Relaxed surfaces of Na2O2La (P-3m1)

Miller indices refer to the conventional cell with roughly a = 3.7 Å, c = 17.4 Å. A slab's termination, or an adsorbate's site, needn't be the most stable one. Unless it was free, the lattice is the bulk crystal's, which may come from another functional.

A (0001) slab (2 La, 4 Na and 4 O atoms), relaxed in r2SCAN+rVV10 with the first 4 atoms held:
10
Lattice="3.6551 0 0 -1.8275 3.1654 0 0 0 29.9542" pbc="T T F"
O 0 0 12.613
La 0 2.11 13.835
O 1.828 1.055 15.052
Na 0 0 16.574
Na 0 0 7.87
Na 1.828 1.055 11.013
O 0 2.11 18.097
La 1.828 1.055 19.313
O 0 0 20.54
Na 0 2.11 22.145
